Relaxed structures: La2ZnPtO6

Films of La2ZnPtO6 with (11-20) faces were cut to different thicknesses. Each has the bulk's composition, and bare surfaces. The in-plane lattice was held at the bulk's, and all atoms relaxed.

The (11-20) surface of La2ZnPtO6 (R-3), 5.7 Å film, relaxed in HSE06:
20
Lattice="5.5219 0.0314 0 -0.4009 7.9239 0 0 0 18.2576" pbc="T T F"
O 4.198 7.865 6.602
O 0.546 4.078 6.829
O 2.797 2.025 7.264
La 5.343 2.014 7.525
Pt 2.936 0.076 7.663
La 5.141 5.997 7.745
Zn 2.214 3.931 7.808
O 2.663 5.977 8.056
O 1.139 0.186 8.569
O 4.166 3.649 8.961
O 3.916 0.36 9.296
O 1.422 3.791 9.688
O 5.019 5.956 10.201
Zn 0.346 0.047 10.449
La 2.54 5.935 10.513
Pt 5.146 3.933 10.595
La 2.739 1.995 10.732
O 5.286 1.984 10.994
O 1.614 7.823 11.429
O 3.484 4.068 11.656

The (11-20) surface of La2ZnPtO6 (R-3), 5.7 Å film, relaxed in PBEsol:
20
Lattice="5.4783 -0.0001 0 -0.4427 7.89 0 0 0 18.2576" pbc="T T F"
O 4.183 7.817 6.627
O 0.621 4.077 6.814
O 2.742 1.992 7.216
La -0.08 1.991 7.528
Pt 2.976 0.085 7.716
La 5.132 5.941 7.744
Zn 2.274 3.92 7.803
O 2.644 5.953 8.099
O 1.171 0.205 8.629
O 4.06 3.576 8.828
O 3.936 0.369 9.429
O 1.347 3.74 9.629
O 4.91 5.881 10.158
Zn 0.244 0.025 10.454
Pt 5.02 3.86 10.542
La 2.422 5.894 10.514
La 2.598 1.954 10.73
O 5.255 1.953 11.042
O 1.455 7.758 11.444
O 3.37 4.018 11.631

The (11-20) surface of La2ZnPtO6 (R-3), 5.7 Å film, relaxed in r2SCAN:
20
Lattice="5.5258 0.026 0 -0.4089 7.9345 0 0 0 18.2576" pbc="T T F"
O 4.243 7.9 6.622
O 0.635 4.104 6.809
O 2.751 2.029 7.243
La -0.079 2.01 7.527
Pt 2.983 0.1 7.698
La 5.194 6.002 7.737
Zn 2.301 3.96 7.801
O 2.682 5.993 8.074
O 1.178 0.206 8.633
O 4.132 3.649 8.866
O 3.952 0.357 9.392
O 1.38 3.774 9.625
O 4.993 5.948 10.184
Zn 0.257 0.02 10.456
La 2.481 5.939 10.52
Pt 5.101 3.906 10.559
La 2.637 1.971 10.73
O 5.334 1.977 11.015
O 1.515 7.811 11.448
O 3.432 4.04 11.635

The (11-20) surface of La2ZnPtO6 (R-3), 8.5 Å film, relaxed in HSE06:
30
Lattice="5.5219 0.0314 0 -0.4009 7.9239 0 0 0 21.1054" pbc="T T F"
O 4.638 0.088 6.711
O 0.686 4.201 6.769
O 2.648 2.003 7.195
La 0.011 2.125 7.536
Zn 2.4 4.035 7.728
La -0.29 6.043 7.711
Pt 2.966 0.18 7.756
O 2.741 6.048 8.063
O 1.188 0.336 8.791
O 4.202 3.626 8.888
O 3.772 0.153 9.503
O 1.481 3.709 9.52
O -0.156 5.915 10.083
La 2.432 5.918 10.491
Zn 0 0 10.553
La 2.69 2.037 10.614
Pt -0.2 3.962 10.553
O 5.277 2.04 11.023
O 3.64 4.246 11.585
O 1.349 7.802 11.603
O 0.919 4.33 12.217
O 3.933 7.619 12.315
O 2.38 1.907 13.043
Pt 2.155 7.775 13.349
La 5.411 1.913 13.394
Zn 2.721 3.92 13.378
La 5.11 5.83 13.569
O 2.473 5.952 13.91
O 4.435 3.754 14.337
O 0.483 7.867 14.394

The (11-20) surface of La2ZnPtO6 (R-3), 8.5 Å film, relaxed in PBEsol:
30
Lattice="5.4783 -0.0001 0 -0.4427 7.89 0 0 0 21.1054" pbc="T T F"
O 4.632 0.094 6.704
O 0.703 4.219 6.769
O 2.63 2.018 7.163
La 0.035 2.152 7.539
Zn 2.4 4.043 7.734
La -0.277 6.061 7.705
Pt 2.97 0.208 7.771
O 2.713 6.032 8.073
O 1.19 0.378 8.815
O 4.143 3.61 8.86
O 1.458 3.679 9.503
O 3.766 0.114 9.557
O -0.165 5.899 10.067
La 2.391 5.89 10.497
Zn 0 0 10.553
La 2.644 2 10.609
Pt -0.221 3.945 10.553
O 5.201 1.991 11.038
O 1.269 7.776 11.548
O 3.578 4.211 11.602
O 0.893 4.28 12.245
O 3.845 7.512 12.291
O 2.322 1.857 13.032
Pt 2.065 7.682 13.335
La 5.313 1.829 13.4
Zn 2.635 3.847 13.372
La 5.001 5.738 13.567
O 2.406 5.872 13.943
O 4.333 3.671 14.337
O 0.404 7.796 14.401

The (11-20) surface of La2ZnPtO6 (R-3), 8.5 Å film, relaxed in r2SCAN:
30
Lattice="5.5258 0.026 0 -0.4089 7.9345 0 0 0 21.1054" pbc="T T F"
O 4.663 0.09 6.7
O 0.724 4.216 6.759
O 2.668 2.035 7.182
La 0.028 2.143 7.533
Zn 2.43 4.054 7.727
La -0.262 6.058 7.706
Pt 2.984 0.199 7.754
O 2.729 6.059 8.058
O 1.204 0.368 8.822
O 4.198 3.672 8.857
O 3.808 0.136 9.521
O 1.483 3.719 9.5
O -0.157 5.938 10.095
La 2.445 5.936 10.498
Zn 0 0 10.553
La 2.672 2.025 10.608
Pt -0.204 3.967 10.553
O 5.274 2.023 11.01
O 3.634 4.241 11.605
O 1.309 7.825 11.584
O 0.918 4.288 12.249
O 3.912 7.592 12.283
O 2.388 1.901 13.048
La 5.379 1.903 13.4
Zn 2.687 3.906 13.379
Pt 2.133 7.762 13.351
La 5.089 5.817 13.573
O 2.448 5.925 13.923
O 4.393 3.745 14.346
O 0.454 7.871 14.405

The (11-20) surface of La2ZnPtO6 (R-3), 11.4 Å film, relaxed in HSE06:
40
Lattice="5.5219 0.0314 0 -0.4009 7.9239 0 0 0 23.9531" pbc="T T F"
O 4.643 0.088 6.706
O 0.669 4.199 6.782
O 2.641 1.998 7.19
La 0.002 2.122 7.538
Zn 2.386 4.039 7.738
La -0.297 6.051 7.719
Pt 2.969 0.176 7.751
O 2.739 6.046 8.069
O 1.197 0.33 8.782
O 4.16 3.592 8.907
O 3.792 0.153 9.492
O 1.458 3.711 9.528
O -0.206 5.905 10.085
Zn 0.088 0.009 10.535
La 2.453 5.934 10.519
La 2.715 2.027 10.581
Pt 5.294 3.986 10.553
O 5.323 2.032 10.999
O 3.658 4.283 11.686
O 1.308 7.639 11.741
O 0.851 4.262 12.213
O 4.024 7.65 12.267
O 2.76 1.977 12.954
Pt 2.788 0.023 13.4
La 5.368 1.982 13.372
Zn 2.472 3.969 13.418
La -0.293 5.968 13.435
O 2.366 5.996 13.868
O 1.102 0.267 14.425
O 4.291 3.856 14.461
O 3.923 0.417 15.046
O 1.364 3.647 15.171
O 4.943 5.886 15.884
Pt 5.114 3.833 16.202
La 2.457 5.851 16.234
Zn -0.226 7.862 16.215
La 2.558 1.856 16.415
O -0.08 1.98 16.763
O 3.44 3.921 17.247
O 1.491 7.703 17.171

The (11-20) surface of La2ZnPtO6 (R-3), 11.4 Å film, relaxed in PBEsol:
40
Lattice="5.4783 -0.0001 0 -0.4427 7.89 0 0 0 23.9531" pbc="T T F"
O 4.647 0.087 6.711
O 0.699 4.22 6.782
O 2.628 2.001 7.148
La 0.037 2.145 7.538
Zn 2.395 4.046 7.742
La -0.276 6.066 7.719
Pt 2.979 0.206 7.777
O 2.709 6.033 8.092
O 1.21 0.389 8.831
O 4.104 3.578 8.86
O 1.441 3.678 9.509
O 3.787 0.105 9.559
O -0.197 5.903 10.078
Zn 0.079 0.017 10.542
Pt 5.232 3.942 10.541
La 2.403 5.898 10.527
La 2.673 1.979 10.579
O 5.256 1.987 11
O 3.601 4.254 11.691
O 1.246 7.616 11.74
O 0.829 4.219 12.213
O 3.952 7.581 12.262
O 2.74 1.957 12.953
Pt 2.764 0.002 13.413
La 5.323 1.966 13.374
Zn 2.439 3.928 13.411
La -0.328 5.937 13.427
O 2.272 5.932 13.875
O 1.076 0.267 14.444
O 4.209 3.84 14.394
O 3.892 0.367 15.094
O 1.307 3.556 15.122
O 4.844 5.801 15.862
Pt 5.017 3.739 16.177
La 2.351 5.769 16.234
Zn -0.32 7.789 16.211
La 2.481 1.8 16.415
O 5.368 1.944 16.805
O 3.349 3.858 17.242
O 1.376 7.615 17.171

The (11-20) surface of La2ZnPtO6 (R-3), 11.4 Å film, relaxed in r2SCAN:
40
Lattice="5.5258 0.026 0 -0.4089 7.9345 0 0 0 23.9531" pbc="T T F"
O 4.675 0.089 6.699
O 0.716 4.218 6.77
O 2.662 2.025 7.165
La 0.026 2.141 7.53
Zn 2.422 4.059 7.733
La -0.264 6.067 7.713
Pt 2.991 0.199 7.752
O 2.728 6.061 8.069
O 1.222 0.374 8.825
O 4.156 3.638 8.863
O 3.831 0.134 9.514
O 1.462 3.716 9.504
O -0.191 5.936 10.1
Zn 0.078 0.014 10.536
Pt 5.295 3.99 10.544
La 2.456 5.949 10.523
La 2.698 2.008 10.578
O 5.322 2.021 10.982
O 3.658 4.289 11.703
O 1.291 7.684 11.734
O 0.858 4.231 12.219
O 4.017 7.652 12.25
O 2.762 1.985 12.971
Pt 2.789 0.017 13.409
La 5.386 1.998 13.375
Zn 2.481 3.966 13.417
La -0.307 5.966 13.43
O 2.34 5.979 13.853
O 1.097 0.264 14.449
O 4.253 3.873 14.44
O 3.928 0.368 15.09
O 1.336 3.606 15.128
O 4.947 5.88 15.884
Pt 5.093 3.808 16.202
La 2.413 5.848 16.24
Zn -0.272 7.856 16.22
La 2.532 1.839 16.423
O 5.422 1.981 16.788
O 1.434 7.697 17.183
O 3.41 3.918 17.254
